Relaxed surfaces of SrZnMnP2O8 (P-1)

Miller indices refer to the conventional cell with roughly a = 5.5 Å, b = 7.0 Å, c = 9.5 Å, alpha = 110.6°, beta = 102.0°, gamma = 97.9°. A slab's termination, or an adsorbate's site, needn't be the most stable one. Unless it was free, the lattice is the bulk crystal's, which may come from another functional.

A (01-1) slab with H2O added as an adsorbate (2 H, 8 Mn, 65 O, 16 P, 8 Sr and 8 Zn atoms), relaxed in r2SCAN+U with the first 28 atoms held:
107
Lattice="9.4438 0 0 2.9719 10.5139 0 0 0 27.2284" pbc="T T F"
O 3.92 1.321 6.707
O 4.53 3.777 6.705
O 5.409 6.576 6.71
O 6.022 9.03 6.707
O 10.465 4.349 6.998
O 11.951 9.603 6.995
O 8.793 2.457 7.429
Mn 6.125 4.792 7.427
O 10.276 7.714 7.429
Mn 7.613 10.054 7.424
Sr 1.457 0.536 7.587
P 4.214 2.549 7.581
Sr 2.943 5.794 7.585
P 5.703 7.804 7.583
O 8.141 4.917 7.69
O 9.628 10.176 7.688
P 9.327 3.866 7.846
P 10.813 9.123 7.844
Zn 7.289 1.497 8.134
Zn 8.776 6.752 8.135
O 5.519 2.266 8.457
O 3.037 2.827 8.502
O 7.004 7.519 8.464
O 4.523 8.085 8.501
O 4.823 5.203 9.067
O 6.31 10.46 9.065
O 9.679 3.836 9.344
O 11.166 9.094 9.342
O 0.678 0.998 10.014
O 2.162 6.259 10.012
O 7.57 1.273 10.191
O 9.055 6.529 10.19
O 6.595 4.101 10.379
O 8.079 9.358 10.385
P 5.346 5.056 10.481
P 6.831 10.316 10.481
Zn 5.813 2.285 10.762
Sr 2.27 3.082 10.787
Zn 7.296 7.54 10.761
Sr 3.757 8.341 10.782
P 8.963 1.198 10.959
Mn 8.506 4.389 10.976
P 10.448 6.457 10.957
Mn 9.991 9.646 10.977
O 4.241 1.183 11.054
O 5.724 6.436 11.058
O 4.386 4.315 11.406
O 5.869 9.582 11.41
O 9.112 2.487 11.791
O 10.595 7.746 11.789
O 10.295 5.232 11.909
O 11.778 10.487 11.911
O 6.315 2.17 12.82
O 7.798 7.426 12.819
O 7.501 4.909 12.932
O 8.987 10.167 12.944
O 2.782 3.071 13.326
O 4.253 8.358 13.321
O 1.435 0.96 13.708
Mn 8.108 3.009 13.749
O 2.942 6.215 13.68
P 6.16 0.946 13.773
P 7.646 6.197 13.766
Mn 9.576 8.267 13.75
Sr 4.895 4.301 13.956
Zn 10.803 5.119 13.966
Sr 6.37 9.6 13.969
Zn 12.274 10.362 13.968
P 3.304 7.603 14.248
P 1.823 2.346 14.266
O 11.485 8.538 14.346
O 10.018 3.305 14.351
O 7.558 0.875 14.536
O 9.041 6.124 14.532
O 5.008 1.14 14.724
O 6.487 6.392 14.712
O 6.933 3.573 15.379
O 8.385 8.79 15.4
O 2.353 2.226 15.679
O 3.844 7.48 15.659
O 4.153 4.638 16.248
O 1.657 5.134 16.267
O 5.609 9.92 16.266
O 3.088 10.313 16.27
Zn 7.838 0.673 16.589
Zn 9.335 5.902 16.58
P 7.285 3.55 16.877
P 8.782 8.789 16.883
O 8.471 2.5 17.027
O 9.954 7.73 17.036
Sr 5.701 6.827 17.129
Sr 4.23 1.607 17.237
P 2.96 4.885 17.159
P 4.4 10.133 17.163
Mn 1.043 2.679 17.292
O 7.824 4.962 17.286
Mn 2.537 7.913 17.29
O 9.331 10.188 17.282
O 6.152 3.085 17.733
O 7.647 8.334 17.771
O 1.595 0.863 18.043
O 2.653 3.658 18.036
O 3.222 6.124 18.028
O 4.162 8.886 18.042
H 7.278 9.681 18.925
O 4.113 0.055 19.29
H 3.185 0.016 19.55

A (01-1) slab with H2O added as an adsorbate (2 H, 8 Mn, 65 O, 16 P, 8 Sr and 8 Zn atoms), relaxed in r2SCAN+U with the first 28 atoms held:
107
Lattice="9.4438 0 0 2.9719 10.5139 0 0 0 27.2284" pbc="T T F"
O 3.92 1.321 6.707
O 4.53 3.777 6.705
O 5.409 6.576 6.71
O 6.022 9.03 6.707
O 10.465 4.349 6.998
O 11.951 9.603 6.995
O 8.793 2.457 7.429
Mn 6.125 4.792 7.427
O 10.276 7.714 7.429
Mn 7.613 10.054 7.424
Sr 1.457 0.536 7.587
P 4.214 2.549 7.581
Sr 2.943 5.794 7.585
P 5.703 7.804 7.583
O 8.141 4.917 7.69
O 9.628 10.176 7.688
P 9.327 3.866 7.846
P 10.813 9.123 7.844
Zn 7.289 1.497 8.134
Zn 8.776 6.752 8.135
O 5.519 2.266 8.457
O 3.037 2.827 8.502
O 7.004 7.519 8.464
O 4.523 8.085 8.501
O 4.823 5.203 9.067
O 6.31 10.46 9.065
O 9.679 3.836 9.344
O 11.166 9.094 9.342
O 0.676 1 10.014
O 2.161 6.261 10.008
O 7.569 1.272 10.19
O 9.053 6.527 10.189
O 6.592 4.098 10.382
O 8.078 9.356 10.384
P 5.344 5.054 10.481
P 6.831 10.313 10.481
Zn 5.812 2.282 10.762
Sr 2.269 3.076 10.788
Zn 7.294 7.538 10.76
Sr 3.755 8.338 10.784
P 8.962 1.198 10.959
Mn 8.504 4.389 10.974
P 10.448 6.456 10.955
Mn 9.99 9.645 10.976
O 4.24 1.179 11.058
O 5.722 6.434 11.061
O 4.382 4.313 11.406
O 5.868 9.578 11.408
O 9.109 2.487 11.791
O 10.591 7.744 11.789
O 10.297 5.228 11.904
O 11.778 10.485 11.909
O 6.315 2.168 12.819
O 7.796 7.427 12.817
O 7.505 4.908 12.932
O 8.988 10.165 12.944
O 2.772 3.092 13.335
O 4.25 8.372 13.325
O 1.436 0.972 13.698
O 2.946 6.221 13.667
P 6.163 0.944 13.773
Mn 8.107 3.008 13.752
P 7.648 6.198 13.764
Mn 9.576 8.266 13.755
Zn 10.811 5.117 13.947
Sr 4.896 4.304 13.953
Sr 6.372 9.603 13.965
Zn 12.283 10.361 13.963
P 3.305 7.605 14.248
P 1.817 2.353 14.271
O 10.012 3.31 14.362
O 11.485 8.537 14.352
O 7.562 0.873 14.532
O 9.046 6.127 14.525
O 5.01 1.139 14.723
O 6.491 6.389 14.712
O 6.929 3.568 15.383
O 8.382 8.787 15.402
O 2.348 2.218 15.683
O 3.845 7.468 15.656
O 4.154 4.612 16.248
O 1.668 5.148 16.26
O 5.612 9.901 16.26
O 3.099 10.322 16.257
Zn 7.845 0.668 16.585
Zn 9.341 5.901 16.571
P 7.291 3.55 16.879
P 8.781 8.791 16.886
O 8.474 2.495 17.026
O 9.952 7.731 17.039
Sr 5.706 6.829 17.13
Sr 4.243 1.626 17.227
P 2.962 4.879 17.155
P 4.403 10.123 17.154
Mn 1.041 2.663 17.302
O 7.836 4.961 17.28
Mn 2.532 7.893 17.287
O 9.333 10.191 17.276
O 6.162 3.094 17.746
O 7.649 8.339 17.777
O 1.606 0.848 18.042
O 2.64 3.658 18.035
O 3.243 6.114 18.024
O 4.148 8.879 18.032
H 7.272 9.711 18.95
O 4.085 0.093 19.279
H 3.142 0.068 19.481

A (01-1) slab with NH3 added as an adsorbate (3 H, 8 Mn, 1 N, 64 O, 16 P, 8 Sr and 8 Zn atoms), relaxed in r2SCAN+U with the first 28 atoms held:
108
Lattice="9.4438 0 0 2.9719 10.5139 0 0 0 27.2284" pbc="T T F"
O 3.92 1.321 6.707
O 4.53 3.777 6.705
O 5.409 6.576 6.71
O 6.022 9.03 6.707
O 10.465 4.349 6.998
O 11.951 9.603 6.995
O 8.793 2.457 7.429
Mn 6.125 4.792 7.427
O 10.276 7.714 7.429
Mn 7.613 10.054 7.424
Sr 1.457 0.536 7.587
P 4.214 2.549 7.581
Sr 2.943 5.794 7.585
P 5.703 7.804 7.583
O 8.141 4.917 7.69
O 9.628 10.176 7.688
P 9.327 3.866 7.846
P 10.813 9.123 7.844
Zn 7.289 1.497 8.134
Zn 8.776 6.752 8.135
O 5.519 2.266 8.457
O 3.037 2.827 8.502
O 7.004 7.519 8.464
O 4.523 8.085 8.501
O 4.823 5.203 9.067
O 6.31 10.46 9.065
O 9.679 3.836 9.344
O 11.166 9.094 9.342
O 0.678 1.009 10.002
O 2.161 6.258 10.01
O 7.569 1.272 10.186
O 9.053 6.526 10.189
O 6.588 4.097 10.386
O 8.071 9.351 10.392
P 5.343 5.055 10.482
P 6.826 10.311 10.481
Zn 5.813 2.278 10.761
Sr 2.269 3.081 10.783
Zn 7.299 7.532 10.757
Sr 3.755 8.32 10.803
P 8.965 1.199 10.949
Mn 8.502 4.385 10.976
P 10.446 6.454 10.956
Mn 9.989 9.642 10.973
O 4.24 1.175 11.06
O 5.725 6.436 11.059
O 4.378 4.325 11.41
O 5.855 9.581 11.404
O 9.11 2.484 11.788
O 10.592 7.742 11.79
O 10.294 5.227 11.905
O 11.787 10.481 11.893
O 6.332 2.169 12.815
O 7.801 7.421 12.819
O 7.501 4.904 12.936
O 9.004 10.168 12.938
O 2.788 3.081 13.313
O 4.266 8.343 13.392
O 1.434 0.975 13.68
O 2.911 6.237 13.729
P 6.18 0.945 13.767
Mn 8.112 3.01 13.759
P 7.646 6.195 13.767
Mn 9.582 8.264 13.766
Sr 6.384 9.594 13.937
Zn 12.295 10.364 13.933
Sr 4.892 4.322 13.96
Zn 10.791 5.128 13.956
P 1.826 2.355 14.247
O 10.027 3.318 14.344
P 3.282 7.62 14.318
O 11.484 8.588 14.345
O 7.574 0.873 14.535
O 9.039 6.12 14.535
O 5.022 1.147 14.711
O 6.487 6.386 14.713
O 6.937 3.551 15.398
O 8.375 8.829 15.378
O 2.361 2.213 15.656
O 3.763 7.481 15.743
O 5.662 9.88 16.222
O 4.148 4.594 16.256
O 3.165 10.354 16.34
O 1.645 5.063 16.355
Zn 7.87 0.621 16.583
Zn 9.335 5.883 16.596
P 7.304 3.512 16.893
O 9.959 7.712 16.948
P 8.78 8.765 16.861
O 8.497 2.465 17.032
Sr 4.241 1.594 17.117
Sr 5.704 6.871 17.118
P 2.977 4.833 17.199
P 4.496 10.111 17.175
Mn 1.077 2.624 17.294
O 7.835 4.92 17.313
O 9.34 10.164 17.297
Mn 2.517 7.896 17.561
O 6.176 3.017 17.749
O 7.668 8.285 17.751
O 1.799 0.842 18.041
O 2.706 3.582 18.063
O 3.265 6.048 18.092
O 4.28 8.878 18.066
N 11.192 8.483 19.615
H 10.269 8.904 19.632
H 11.851 9.133 20.028
H 11.166 7.66 20.208

A (01-1) slab (8 Mn, 64 O, 16 P, 8 Sr and 8 Zn atoms), relaxed in r2SCAN+U with the first 28 atoms held:
104
Lattice="9.4438 0 0 2.9719 10.5139 0 0 0 27.2284" pbc="T T F"
O 3.92 1.321 6.707
O 4.53 3.777 6.705
O 5.409 6.576 6.71
O 6.022 9.03 6.707
O 10.465 4.349 6.998
O 11.951 9.603 6.995
O 8.793 2.457 7.429
Mn 6.125 4.792 7.427
O 10.276 7.714 7.429
Mn 7.613 10.054 7.424
Sr 1.457 0.536 7.587
P 4.214 2.549 7.581
Sr 2.943 5.794 7.585
P 5.703 7.804 7.583
O 8.141 4.917 7.69
O 9.628 10.176 7.688
P 9.327 3.866 7.846
P 10.813 9.123 7.844
Zn 7.289 1.497 8.134
Zn 8.776 6.752 8.135
O 5.519 2.266 8.457
O 3.037 2.827 8.502
O 7.004 7.519 8.464
O 4.523 8.085 8.501
O 4.823 5.203 9.067
O 6.31 10.46 9.065
O 9.679 3.836 9.344
O 11.166 9.094 9.342
O 0.674 1.002 10.012
O 2.16 6.257 10.015
O 7.566 1.271 10.189
O 9.052 6.527 10.191
O 6.591 4.098 10.385
O 8.076 9.354 10.387
P 5.344 5.055 10.481
P 6.829 10.313 10.481
Zn 5.812 2.281 10.764
Sr 2.268 3.081 10.787
Zn 7.297 7.536 10.76
Sr 3.755 8.335 10.787
P 8.959 1.199 10.957
Mn 8.504 4.389 10.976
P 10.445 6.455 10.96
Mn 9.99 9.645 10.975
O 4.24 1.178 11.058
O 5.725 6.434 11.06
O 4.381 4.317 11.406
O 5.865 9.577 11.405
O 9.104 2.488 11.791
O 10.59 7.745 11.791
O 10.291 5.23 11.911
O 11.777 10.486 11.907
O 6.318 2.169 12.824
O 7.801 7.426 12.825
O 7.501 4.909 12.942
O 8.989 10.167 12.942
O 2.783 3.075 13.326
O 4.27 8.334 13.327
O 1.433 0.963 13.678
O 2.922 6.22 13.676
P 6.16 0.943 13.774
Mn 8.104 3.01 13.757
P 7.644 6.199 13.774
Mn 9.588 8.267 13.759
Sr 4.894 4.314 13.949
Sr 6.379 9.575 13.948
Zn 10.791 5.121 13.97
Zn 12.275 10.376 13.962
P 1.818 2.343 14.252
O 10.016 3.302 14.347
P 3.305 7.6 14.252
O 11.502 8.559 14.343
O 7.552 0.868 14.546
O 9.036 6.125 14.546
O 5 1.141 14.717
O 6.485 6.395 14.718
O 6.93 3.563 15.39
O 8.413 8.819 15.392
O 2.341 2.197 15.666
O 3.824 7.455 15.666
O 4.124 4.572 16.232
O 5.611 9.828 16.233
O 1.643 5.135 16.275
O 3.126 10.382 16.284
Zn 7.829 0.643 16.6
Zn 9.314 5.9 16.6
P 7.28 3.529 16.888
P 8.765 8.787 16.89
O 8.466 2.479 17.043
O 9.952 7.737 17.041
Sr 4.218 1.6 17.147
Sr 5.703 6.856 17.144
P 2.945 4.85 17.153
P 4.433 10.103 17.156
Mn 1.038 2.599 17.31
O 7.813 4.938 17.308
Mn 2.524 7.862 17.311
O 9.3 10.196 17.309
O 6.141 3.044 17.733
O 7.628 8.303 17.738
O 1.756 0.818 18.029
O 2.63 3.622 18.028
O 3.242 6.078 18.026
O 4.125 8.873 18.03
